Relaxed surfaces of Ag2Nb3O7F3 (P21)

Miller indices refer to the conventional cell with roughly a = 12.8 Å, b = 5.5 Å, c = 5.5 Å, beta = 102.7°. A slab's termination, or an adsorbate's site, needn't be the most stable one. Unless it was free, the lattice is the bulk crystal's, which may come from another functional.

A (100) slab (4 Ag, 6 F, 6 Nb and 14 O atoms), relaxed in r2SCAN+rVV10:
30
Lattice="5.45 0 0 0 5.4541 0 0 0 26.9535" pbc="T T F"
F 0.271 4.044 7.403
F 2.78 1.298 7.457
Nb 0.052 4.073 9.228
Nb 2.77 1.297 9.305
O 4.488 0.182 9.442
O 4.076 2.895 9.437
O 1.348 2.515 9.611
O 1.737 5.201 9.616
Ag 0.117 1.343 11.391
O 3.053 1.339 11.443
Ag 2.793 3.952 11.395
F 5.445 4.078 11.493
Nb 2.817 1.274 13.259
O 1.238 2.382 13.339
O 1.798 5.096 13.338
O 4.523 0.216 13.615
O 3.963 2.93 13.615
Nb 0.092 4.038 13.694
F 2.72 1.234 15.461
O 0.328 3.973 15.511
Ag 0.068 1.36 15.558
Ag 2.842 3.969 15.562
O 4.462 0.111 17.337
O 4.073 2.797 17.342
O 1.351 2.417 17.516
O 1.763 5.13 17.512
Nb 0.045 4.015 17.648
Nb 2.777 1.239 17.726
F 0.055 4.014 19.497
F 2.996 1.268 19.551

A (100) slab (8 Ag, 12 F, 12 Nb and 28 O atoms), relaxed in r2SCAN+rVV10 with the first 36 atoms held:
60
Lattice="5.45 0 0 0 5.4541 0 0 0 39.4133" pbc="T T F"
Nb 2.819 1.275 13.264
O 1.227 2.373 13.386
O 1.801 5.089 13.386
O 4.526 0.223 13.568
O 3.952 2.939 13.567
Nb 0.094 4.037 13.69
F 2.785 1.251 15.46
O 0.259 3.99 15.512
Ag 0.081 1.343 15.56
Ag 2.834 3.969 15.562
O 4.435 0.097 17.365
O 1.381 2.457 17.45
O 4.096 2.779 17.368
O 1.733 5.168 17.449
Nb 0.04 4.017 17.647
Nb 2.768 1.247 17.718
F 0.146 3.998 19.508
F 2.928 1.26 19.563
F 0.203 1.254 19.85
F 2.871 3.97 19.905
Nb 0.043 1.267 21.696
Nb 2.765 3.951 21.767
O 4.106 0.056 21.963
O 1.71 2.417 22.048
O 4.458 2.8 21.964
O 1.371 5.189 22.045
Ag 2.806 1.171 23.853
Ag 0.109 3.999 23.851
O 2.984 3.978 23.901
F 0.06 1.263 23.954
Nb 2.819 3.931 25.724
O 1.801 2.291 25.846
O 1.227 5.029 25.846
O 3.952 0.141 26.027
O 4.526 2.879 26.027
Nb 0.094 1.239 26.15
F 0.222 4.037 7.401
F 2.811 1.292 7.453
Nb 0.044 4.059 9.231
Nb 2.762 1.283 9.301
O 4.484 0.17 9.473
O 4.066 2.883 9.467
O 1.332 2.491 9.586
O 1.737 5.177 9.589
Ag 0.109 1.337 11.395
O 2.991 1.321 11.442
Ag 2.799 3.958 11.397
F 0.043 4.06 11.49
F 2.768 3.908 27.923
O 0.266 1.193 27.971
Ag 2.834 1.177 28.019
Ag 0.074 4.01 28.016
O 4.057 0.023 29.828
O 4.462 2.791 29.824
O 1.759 2.344 29.941
O 1.341 5.085 29.947
Nb 0.037 1.231 30.112
Nb 2.769 3.909 30.182
F 0.086 1.222 31.961
F 2.947 3.931 32.012
